Relaxed structures from a DFT study of S at the Σ17 (530)[001] symmetric tilt grain boundary in bcc Mo

They can include metastable forms and reference structures, such as a clean host or a free molecule. Learned potentials proposed many of the starting structures, and made any amorphous part.

A slab (Mo144S), relaxed in r2SCAN with the first 24 atoms held:
145
Lattice="9.4523 0 0 4.7262 9.186 0 0 0 38.2" pbc="T T F"
Mo 6.023 6.921 17.161
Mo 9.173 6.921 17.161
Mo 12.324 6.921 17.161
Mo 4.504 4.785 17.497
Mo 7.655 4.785 17.497
Mo 10.805 4.785 17.497
Mo 2.467 2.535 18.453
Mo 5.617 2.535 18.453
Mo 8.768 2.535 18.453
Mo 0.922 0.34 18.576
Mo 4.073 0.34 18.576
Mo 7.224 0.34 18.576
Mo 3.309 4.919 19.626
Mo 6.46 4.919 19.626
Mo 9.611 4.919 19.626
Mo 4.865 7.111 19.786
Mo 8.016 7.111 19.786
Mo 11.166 7.111 19.786
Mo 2.136 0.156 20.697
Mo 5.287 0.156 20.697
Mo 8.438 0.156 20.697
Mo 3.657 2.296 21.05
Mo 6.808 2.296 21.05
Mo 9.958 2.296 21.05
Mo 4.354 4.062 6.493
Mo 7.504 4.062 6.492
Mo 10.655 4.062 6.492
Mo 2.773 2.105 6.912
Mo 5.924 2.105 6.912
Mo 9.075 2.105 6.912
Mo 5.922 9.111 7.471
Mo 9.073 9.111 7.471
Mo 12.224 9.111 7.471
Mo 4.345 6.982 7.934
Mo 7.496 6.982 7.934
Mo 10.646 6.982 7.934
Mo 2.772 4.781 8.416
Mo 5.923 4.781 8.416
Mo 9.074 4.781 8.416
Mo 4.348 2.589 9.036
Mo 7.499 2.589 9.036
Mo 10.65 2.589 9.036
Mo 2.769 0.436 9.54
Mo 5.92 0.436 9.54
Mo 9.071 0.436 9.54
Mo 5.922 7.45 10.055
Mo 9.073 7.45 10.055
Mo 12.223 7.45 10.055
Mo 4.35 5.304 10.603
Mo 7.501 5.304 10.603
Mo 10.652 5.304 10.603
Mo 2.77 3.147 11.171
Mo 5.921 3.147 11.171
Mo 9.072 3.147 11.171
Mo 1.195 0.976 11.714
Mo 4.346 0.976 11.714
Mo 7.496 0.976 11.714
Mo 4.346 8.012 12.229
Mo 7.497 8.012 12.229
Mo 10.647 8.012 12.229
Mo 5.925 5.859 12.777
Mo 9.076 5.859 12.776
Mo 12.227 5.859 12.776
Mo 4.348 3.687 13.319
Mo 7.499 3.687 13.319
Mo 10.65 3.687 13.319
Mo 2.765 1.531 13.871
Mo 5.916 1.531 13.871
Mo 9.067 1.531 13.872
Mo 5.918 8.55 14.402
Mo 9.069 8.55 14.403
Mo 12.22 8.55 14.402
Mo 4.373 6.407 14.927
Mo 7.523 6.407 14.927
Mo 10.674 6.407 14.927
Mo 2.801 4.209 15.452
Mo 5.952 4.209 15.452
Mo 9.103 4.209 15.452
Mo 1.131 2.084 16.062
Mo 4.282 2.084 16.062
Mo 7.432 2.084 16.062
Mo 7.426 9.075 16.515
Mo 10.577 9.075 16.515
Mo 13.727 9.075 16.515
Mo 5.074 4.443 21.681
Mo 8.224 4.442 21.681
Mo 11.376 4.443 21.682
Mo 3.504 6.641 22.147
Mo 6.656 6.641 22.146
Mo 9.805 6.639 22.148
Mo 5.165 8.767 22.749
Mo 8.316 8.766 22.747
Mo 11.468 8.765 22.746
Mo 2.011 1.775 23.275
Mo 5.163 1.776 23.276
Mo 8.315 1.776 23.276
Mo 3.56 3.921 23.8
Mo 6.713 3.921 23.801
Mo 9.863 3.919 23.802
Mo 5.134 6.085 24.33
Mo 8.286 6.085 24.332
Mo 11.435 6.086 24.332
Mo 6.717 8.243 24.887
Mo 9.868 8.24 24.882
Mo 13.019 8.242 24.886
Mo 3.566 1.225 25.424
Mo 6.718 1.225 25.424
Mo 9.869 1.229 25.429
Mo 1.989 3.384 25.973
Mo 5.138 3.386 25.969
Mo 8.289 3.384 25.973
Mo 3.562 5.536 26.494
Mo 6.714 5.535 26.494
Mo 9.864 5.528 26.493
Mo 5.137 7.703 27.036
Mo 8.289 7.698 27.04
Mo 11.437 7.699 27.039
Mo 2 0.683 27.598
Mo 5.143 0.668 27.582
Mo 8.285 0.683 27.597
Mo 3.575 2.822 28.136
Mo 6.703 2.821 28.134
Mo 9.864 2.816 28.154
Mo 5.138 5.002 28.668
Mo 8.287 4.978 28.678
Mo 11.438 4.978 28.677
Mo 6.722 7.149 29.184
Mo 9.866 7.134 29.169
Mo 13.009 7.146 29.185
Mo 0.413 0.128 29.735
Mo 3.58 0.148 29.777
Mo 6.699 0.148 29.777
Mo 5.138 2.358 30.23
Mo 2.01 2.328 30.327
Mo 8.268 2.331 30.329
Mo 3.557 4.481 30.729
Mo 6.722 4.483 30.73
Mo 9.865 4.547 30.757
Mo 5.143 6.644 31.289
Mo 8.305 6.65 31.308
Mo 11.429 6.651 31.308
Mo 9.87 8.585 31.73
Mo 6.691 8.706 31.693
Mo 13.047 8.702 31.694
S 9.865 1.49 32.063

A slab (Mo144S), relaxed in r2SCAN with the first 24 atoms held:
145
Lattice="9.4523 0 0 4.7262 9.186 0 0 0 38.2" pbc="T T F"
Mo 6.023 6.921 17.161
Mo 9.173 6.921 17.161
Mo 12.324 6.921 17.161
Mo 4.504 4.785 17.497
Mo 7.655 4.785 17.497
Mo 10.805 4.785 17.497
Mo 2.467 2.535 18.453
Mo 5.617 2.535 18.453
Mo 8.768 2.535 18.453
Mo 0.922 0.34 18.576
Mo 4.073 0.34 18.576
Mo 7.224 0.34 18.576
Mo 3.309 4.919 19.626
Mo 6.46 4.919 19.626
Mo 9.611 4.919 19.626
Mo 4.865 7.111 19.786
Mo 8.016 7.111 19.786
Mo 11.166 7.111 19.786
Mo 2.136 0.156 20.697
Mo 5.287 0.156 20.697
Mo 8.438 0.156 20.697
Mo 3.657 2.296 21.05
Mo 6.808 2.296 21.05
Mo 9.958 2.296 21.05
Mo 4.354 4.058 6.491
Mo 7.505 4.058 6.491
Mo 10.655 4.058 6.491
Mo 2.773 2.101 6.912
Mo 5.924 2.101 6.912
Mo 9.075 2.101 6.912
Mo 5.922 9.108 7.471
Mo 9.073 9.107 7.471
Mo 12.224 9.107 7.471
Mo 4.345 6.979 7.934
Mo 7.496 6.979 7.934
Mo 10.647 6.979 7.934
Mo 2.772 4.778 8.415
Mo 5.923 4.778 8.415
Mo 9.074 4.778 8.415
Mo 4.348 2.586 9.036
Mo 7.499 2.586 9.036
Mo 10.65 2.586 9.036
Mo 2.77 0.433 9.539
Mo 5.921 0.433 9.539
Mo 9.071 0.433 9.539
Mo 5.922 7.448 10.055
Mo 9.073 7.448 10.055
Mo 12.224 7.448 10.055
Mo 4.35 5.302 10.602
Mo 7.501 5.302 10.602
Mo 10.652 5.302 10.602
Mo 2.771 3.144 11.17
Mo 5.921 3.144 11.17
Mo 9.072 3.144 11.17
Mo 1.195 0.974 11.714
Mo 4.346 0.974 11.714
Mo 7.496 0.974 11.714
Mo 4.346 8.01 12.229
Mo 7.497 8.01 12.229
Mo 10.648 8.01 12.229
Mo 5.926 5.857 12.776
Mo 9.076 5.856 12.776
Mo 12.227 5.856 12.776
Mo 4.348 3.685 13.319
Mo 7.499 3.685 13.319
Mo 10.65 3.685 13.319
Mo 2.765 1.529 13.871
Mo 5.916 1.529 13.871
Mo 9.067 1.529 13.871
Mo 5.919 8.548 14.402
Mo 9.069 8.548 14.402
Mo 12.22 8.548 14.402
Mo 4.373 6.406 14.927
Mo 7.523 6.406 14.927
Mo 10.674 6.406 14.927
Mo 2.802 4.208 15.453
Mo 5.952 4.208 15.452
Mo 9.103 4.208 15.452
Mo 1.131 2.083 16.062
Mo 4.281 2.083 16.062
Mo 7.432 2.083 16.062
Mo 7.426 9.074 16.515
Mo 10.577 9.075 16.515
Mo 13.727 9.075 16.515
Mo 5.073 4.442 21.679
Mo 8.224 4.441 21.679
Mo 11.375 4.441 21.681
Mo 3.504 6.64 22.149
Mo 6.654 6.641 22.148
Mo 9.804 6.64 22.149
Mo 5.165 8.769 22.748
Mo 8.316 8.769 22.748
Mo 11.466 8.766 22.747
Mo 2.011 1.773 23.278
Mo 5.162 1.773 23.274
Mo 8.313 1.772 23.274
Mo 3.559 3.918 23.802
Mo 6.712 3.92 23.802
Mo 9.864 3.918 23.802
Mo 5.131 6.087 24.328
Mo 8.287 6.087 24.328
Mo 11.435 6.084 24.331
Mo 6.716 8.241 24.89
Mo 9.868 8.24 24.887
Mo 13.017 8.24 24.887
Mo 3.566 1.229 25.432
Mo 6.718 1.224 25.425
Mo 9.87 1.23 25.433
Mo 1.988 3.379 25.981
Mo 5.137 3.376 25.962
Mo 8.292 3.375 25.963
Mo 3.562 5.531 26.491
Mo 6.713 5.531 26.493
Mo 9.864 5.529 26.491
Mo 5.136 7.712 27.031
Mo 8.29 7.713 27.031
Mo 11.44 7.698 27.042
Mo 1.992 0.681 27.616
Mo 5.143 0.668 27.599
Mo 8.293 0.668 27.6
Mo 6.714 2.81 28.135
Mo 3.566 2.825 28.165
Mo 9.865 2.824 28.166
Mo 5.158 5 28.626
Mo 8.268 4.999 28.626
Mo 11.44 4.986 28.667
Mo 9.868 7.124 29.183
Mo 13.016 7.124 29.184
Mo 6.716 7.156 29.168
Mo 6.715 0.125 29.785
Mo 0.414 0.156 29.797
Mo 3.564 0.157 29.798
Mo 1.985 2.328 30.334
Mo 5.148 2.345 30.254
Mo 8.278 2.342 30.256
Mo 6.715 4.492 30.694
Mo 3.634 4.452 30.761
Mo 9.79 4.455 30.76
Mo 5.146 6.67 31.282
Mo 8.286 6.67 31.284
Mo 11.441 6.629 31.361
Mo 6.721 8.619 31.726
Mo 9.874 8.607 31.72
Mo 13.019 8.612 31.718
S 11.438 4.224 32.48

A slab (Mo144S), relaxed in r2SCAN with the first 24 atoms held:
145
Lattice="9.4523 0 0 4.7262 9.186 0 0 0 38.2" pbc="T T F"
Mo 6.023 6.921 17.161
Mo 9.173 6.921 17.161
Mo 12.324 6.921 17.161
Mo 4.504 4.785 17.497
Mo 7.655 4.785 17.497
Mo 10.805 4.785 17.497
Mo 2.467 2.535 18.453
Mo 5.617 2.535 18.453
Mo 8.768 2.535 18.453
Mo 0.922 0.34 18.576
Mo 4.073 0.34 18.576
Mo 7.224 0.34 18.576
Mo 3.309 4.919 19.626
Mo 6.46 4.919 19.626
Mo 9.611 4.919 19.626
Mo 4.865 7.111 19.786
Mo 8.016 7.111 19.786
Mo 11.166 7.111 19.786
Mo 2.136 0.156 20.697
Mo 5.287 0.156 20.697
Mo 8.438 0.156 20.697
Mo 3.657 2.296 21.05
Mo 6.808 2.296 21.05
Mo 9.958 2.296 21.05
S 1.204 1.149 5.341
Mo 4.346 4.049 6.473
Mo 7.51 4.04 6.469
Mo 10.65 4.452 6.546
Mo 2.816 2.129 6.855
Mo 5.926 2.115 6.924
Mo 9.038 2.132 6.851
Mo 5.921 9.011 7.407
Mo 9.088 9.115 7.475
Mo 12.213 9.108 7.476
Mo 10.645 6.891 7.889
Mo 4.336 6.977 7.937
Mo 7.508 6.978 7.94
Mo 5.924 4.779 8.423
Mo 2.783 4.765 8.451
Mo 9.062 4.763 8.453
Mo 10.651 2.606 8.976
Mo 4.371 2.595 9.055
Mo 7.478 2.591 9.055
Mo 2.774 0.444 9.504
Mo 5.921 0.415 9.52
Mo 9.072 0.443 9.503
Mo 9.061 7.445 10.065
Mo 12.237 7.447 10.063
Mo 5.924 7.451 10.056
Mo 4.356 5.304 10.623
Mo 7.494 5.303 10.623
Mo 10.653 5.303 10.611
Mo 2.774 3.137 11.168
Mo 5.922 3.128 11.166
Mo 9.07 3.136 11.169
Mo 1.196 0.979 11.688
Mo 4.346 0.969 11.719
Mo 7.497 0.968 11.719
Mo 4.347 8.015 12.225
Mo 7.495 8.015 12.225
Mo 10.648 8.007 12.23
Mo 5.925 5.852 12.777
Mo 9.075 5.854 12.783
Mo 12.228 5.854 12.782
Mo 4.346 3.683 13.323
Mo 7.502 3.682 13.323
Mo 10.651 3.682 13.317
Mo 2.765 1.525 13.868
Mo 5.917 1.527 13.869
Mo 9.07 1.526 13.868
Mo 5.919 8.549 14.398
Mo 9.069 8.547 14.402
Mo 12.222 8.546 14.403
Mo 4.372 6.407 14.927
Mo 7.526 6.407 14.927
Mo 10.675 6.405 14.929
Mo 2.802 4.207 15.452
Mo 5.953 4.205 15.456
Mo 9.104 4.206 15.453
Mo 1.132 2.083 16.062
Mo 4.282 2.082 16.063
Mo 7.433 2.082 16.063
Mo 7.426 9.076 16.513
Mo 10.577 9.075 16.513
Mo 13.728 9.076 16.514
Mo 5.074 4.442 21.68
Mo 8.225 4.442 21.68
Mo 11.376 4.442 21.68
Mo 3.503 6.641 22.147
Mo 6.654 6.641 22.147
Mo 9.805 6.641 22.147
Mo 5.165 8.767 22.747
Mo 8.316 8.767 22.747
Mo 11.467 8.767 22.747
Mo 2.012 1.775 23.276
Mo 5.163 1.775 23.276
Mo 8.314 1.775 23.276
Mo 3.562 3.919 23.8
Mo 6.712 3.919 23.8
Mo 9.863 3.919 23.8
Mo 5.135 6.085 24.33
Mo 8.285 6.085 24.33
Mo 11.436 6.085 24.33
Mo 6.717 8.242 24.885
Mo 9.868 8.242 24.885
Mo 13.019 8.242 24.885
Mo 3.568 1.227 25.427
Mo 6.718 1.227 25.427
Mo 9.869 1.227 25.427
Mo 1.989 3.381 25.973
Mo 5.139 3.381 25.973
Mo 8.29 3.381 25.973
Mo 3.563 5.531 26.489
Mo 6.714 5.531 26.489
Mo 9.865 5.531 26.489
Mo 5.139 7.701 27.032
Mo 8.289 7.701 27.032
Mo 11.44 7.701 27.032
Mo 1.993 0.673 27.6
Mo 5.143 0.673 27.6
Mo 8.294 0.673 27.6
Mo 3.564 2.819 28.148
Mo 6.715 2.819 28.148
Mo 9.866 2.819 28.148
Mo 5.139 4.99 28.663
Mo 8.289 4.99 28.663
Mo 11.44 4.99 28.663
Mo 6.717 7.143 29.166
Mo 9.868 7.143 29.166
Mo 13.019 7.143 29.167
Mo 0.415 0.15 29.788
Mo 3.566 0.149 29.788
Mo 6.717 0.149 29.788
Mo 1.988 2.35 30.268
Mo 5.138 2.35 30.268
Mo 8.289 2.35 30.268
Mo 3.565 4.479 30.732
Mo 6.716 4.479 30.733
Mo 9.866 4.479 30.733
Mo 5.142 6.658 31.29
Mo 8.293 6.658 31.29
Mo 11.443 6.658 31.29
Mo 6.722 8.616 31.71
Mo 9.873 8.616 31.71
Mo 13.024 8.616 31.71
